Relaxed structures from a DFT study of HCl adsorbed on hydroxylated monoclinic ZrO2(-111), with 4.5 bridging OH per nm²

They can include metastable forms and reference structures, such as a clean host or a free molecule. Learned potentials proposed many of the starting structures, and made any amorphous part.

A slab (ClH13O78Zr36), relaxed in r2SCAN+rVV10 with the first 45 atoms held:
128
Lattice="11.9703 0 0 -4.9808 11.1149 0 0 0 27" pbc="T T F"
H 0.136 2.003 5.001
H 6.455 5.707 5.001
H 0.808 9.414 5
H 7.439 2.711 5.131
H 1.79 6.416 5.131
H -3.862 10.115 5.135
O -0.314 2.757 5.399
O 6.005 6.461 5.4
O 0.357 10.167 5.4
O 7.946 3.331 5.665
O 2.297 7.037 5.664
O -3.355 10.739 5.665
O 10.665 0.424 6.316
O 5.014 4.129 6.315
O -0.636 7.834 6.316
O 4.149 0.677 6.63
O 8.146 0.699 6.563
Zr 9.684 2.355 6.648
O -1.501 4.382 6.631
O 2.496 4.404 6.561
Zr 4.033 6.059 6.648
O -3.155 8.109 6.562
O 4.819 8.087 6.63
Zr -1.617 9.764 6.647
Zr 3.741 2.632 7.046
Zr -1.91 6.337 7.046
Zr 4.411 10.042 7.046
Zr 6.226 0.108 7.101
Zr 0.575 3.813 7.1
Zr 6.894 7.518 7.101
O 1.75 2.014 7.175
O 8.07 5.719 7.178
O 2.42 9.424 7.178
Zr 0.501 0.4 7.405
Zr 6.821 4.106 7.405
Zr 1.17 7.811 7.405
O 5.89 2.14 7.743
O 0.24 5.845 7.743
O 6.559 9.55 7.743
O -0.659 2.231 8.026
O 5.661 5.936 8.027
O 0.011 9.641 8.027
O 8.57 3.07 8.241
O 2.919 6.775 8.241
O -2.731 10.48 8.24
O 3.798 3.011 8.982
O -1.862 6.7 8.991
O 4.473 10.423 8.986
O 6.684 0.192 9.31
O 1.024 3.904 9.317
O 7.355 7.596 9.325
O 0.237 0.314 9.546
O 6.57 4.021 9.545
O 0.907 7.722 9.542
Zr 5.557 2.03 9.835
Zr -0.092 5.74 9.846
Zr 6.232 9.44 9.854
O 4.25 0.465 10.023
O 4.92 7.876 10.021
O -1.405 4.166 10.055
Zr -0.275 2.337 10.178
Zr 6.039 6.041 10.177
Zr 0.384 9.743 10.168
Zr 8.624 3.551 10.28
Zr 2.969 7.263 10.258
Zr -2.683 10.964 10.255
O 9.742 1.727 10.441
O 4.09 5.438 10.404
O -1.568 9.132 10.402
Zr 8.427 0.147 10.564
Zr 2.774 3.872 10.575
Zr -2.878 7.565 10.595
O 1.793 1.875 10.857
O 8.097 5.556 10.918
O 2.449 9.282 10.874
O 7.296 1.99 11.101
O 1.653 5.706 11.107
O -4.002 9.404 11.11
O 4.566 2.926 11.421
O -1.107 6.611 11.437
O 5.208 10.303 11.449
O -0.203 2.807 12.208
O 6.079 6.512 12.208
O 0.433 10.192 12.189
O 3.337 7.367 12.394
O -2.311 11.067 12.388
O 8.95 3.624 12.502
O 8.094 0.039 12.661
O 2.458 3.75 12.661
O -3.225 7.461 12.69
Zr 1.555 1.767 13.015
Zr 2.182 9.176 13.023
Zr 7.823 5.473 13.062
O 0.245 0.175 13.228
Zr 7.723 2.016 13.28
Zr 2.133 5.791 13.324
O 0.938 7.583 13.293
Zr -3.562 9.494 13.325
Zr 4.582 3.255 13.366
O 6.601 3.848 13.437
Zr -1.068 6.973 13.38
Zr 5.248 10.717 13.393
O 5.764 1.437 13.705
Zr -1.232 3.603 13.82
O 0.183 5.207 13.783
O 4.18 5.224 13.783
Zr 4.965 7.269 13.797
O -1.479 8.923 13.796
Zr -0.689 10.945 13.774
O 9.721 1.578 13.929
O 6.482 8.928 13.86
O 3.326 1.764 14.126
O -2.344 5.465 14.089
O 3.986 9.2 14.107
O 0.515 2.573 14.662
O 6.687 6.306 14.772
O 1.071 10.001 14.757
O 3.028 6.862 15.025
O -2.674 10.555 15.017
H 1.595 10.62 15.279
H 1.863 0.19 15.429
H 7.2 6.853 15.374
H 2.574 7.606 15.437
O 7.718 2.121 15.571
H 0.598 2.608 15.617
H 8.576 2.469 15.942
H 7.014 2.643 15.971
Cl 10.238 3.518 16.369

A slab (ClH13O78Zr36), relaxed in r2SCAN+rVV10 with the first 45 atoms held:
128
Lattice="11.9703 0 0 -4.9808 11.1149 0 0 0 27" pbc="T T F"
H 0.136 2.003 5.001
H 6.455 5.707 5.001
H 0.808 9.414 5
H 7.439 2.711 5.131
H 1.79 6.416 5.131
H -3.862 10.115 5.135
O -0.314 2.757 5.399
O 6.005 6.461 5.4
O 0.357 10.167 5.4
O 7.946 3.331 5.665
O 2.297 7.037 5.664
O -3.355 10.739 5.665
O 10.665 0.424 6.316
O 5.014 4.129 6.315
O -0.636 7.834 6.316
O 4.149 0.677 6.63
O 8.146 0.699 6.563
Zr 9.684 2.355 6.648
O -1.501 4.382 6.631
O 2.496 4.404 6.561
Zr 4.033 6.059 6.648
O -3.155 8.109 6.562
O 4.819 8.087 6.63
Zr -1.617 9.764 6.647
Zr 3.741 2.632 7.046
Zr -1.91 6.337 7.046
Zr 4.411 10.042 7.046
Zr 6.226 0.108 7.101
Zr 0.575 3.813 7.1
Zr 6.894 7.518 7.101
O 1.75 2.014 7.175
O 8.07 5.719 7.178
O 2.42 9.424 7.178
Zr 0.501 0.4 7.405
Zr 6.821 4.106 7.405
Zr 1.17 7.811 7.405
O 5.89 2.14 7.743
O 0.24 5.845 7.743
O 6.559 9.55 7.743
O -0.659 2.231 8.026
O 5.661 5.936 8.027
O 0.011 9.641 8.027
O 8.57 3.07 8.241
O 2.919 6.775 8.241
O -2.731 10.48 8.24
O 3.801 3.023 8.982
O -1.86 6.72 8.999
O 4.474 10.425 8.988
O 6.691 0.199 9.314
O 1.025 3.907 9.316
O 7.364 7.607 9.327
O 0.241 0.304 9.546
O 6.561 4.021 9.542
O 0.909 7.726 9.551
Zr 5.562 2.032 9.843
Zr 6.243 9.432 9.844
Zr -0.112 5.748 9.875
O 4.245 0.467 9.988
O -1.41 4.162 10.013
O 4.916 7.875 10.007
Zr -0.278 2.335 10.146
Zr 6.032 6.051 10.153
Zr 0.393 9.753 10.167
Zr 8.62 3.555 10.266
Zr 2.965 7.262 10.262
Zr -2.674 10.965 10.255
O 9.744 1.729 10.428
O 4.09 5.433 10.415
O -1.55 9.136 10.416
Zr 8.429 0.158 10.581
Zr 2.768 3.868 10.57
Zr -2.844 7.553 10.63
O 1.772 1.885 10.854
O 8.07 5.581 10.89
O 2.46 9.286 10.875
O 7.307 2.001 11.106
O 1.649 5.7 11.108
O -3.982 9.387 11.133
O 4.526 2.875 11.436
O 5.217 10.284 11.438
O -1.145 6.55 11.492
O -0.219 2.81 12.183
O 6.065 6.527 12.202
O 0.493 10.306 12.164
O 2.669 0.014 12.37
O 8.998 3.699 12.425
O 3.336 7.37 12.395
O 8.115 0.052 12.691
O 2.434 3.75 12.676
O -3.212 7.416 12.775
Zr 1.548 1.771 13.007
Zr 7.754 5.497 13
Zr 2.199 9.203 13.017
O 6.559 3.883 13.234
O 0.918 7.596 13.197
O 0.278 0.17 13.265
Zr 7.746 2.077 13.33
Zr 2.073 5.782 13.316
Zr -3.531 9.503 13.316
Zr 4.574 3.272 13.372
Zr 5.282 10.649 13.375
Zr -1.025 7.049 13.502
O -1.432 9.018 13.539
O 5.829 1.509 13.842
O 9.87 1.51 13.782
Zr -1.314 3.447 13.754
O 0.153 5.167 13.808
O 4.16 5.226 13.8
Zr 4.927 7.249 13.804
O 6.498 8.896 13.849
Zr -0.666 10.987 13.753
O 3.318 1.778 14.127
O 3.983 9.173 14.124
O 9.544 5.348 14.258
O 1.041 9.965 14.724
O 0.412 2.532 14.758
O 6.681 6.277 14.769
O 2.935 6.844 15.011
O -2.582 10.512 14.994
O 8.526 3.001 15.072
H -2.315 5.708 15.17
H 0.907 3.148 15.308
H 7.191 6.916 15.281
H 1.522 10.458 15.396
H 1.962 0.115 15.467
H 8.013 3.701 15.491
H 2.444 7.548 15.451
Cl -1.275 7.205 16.079
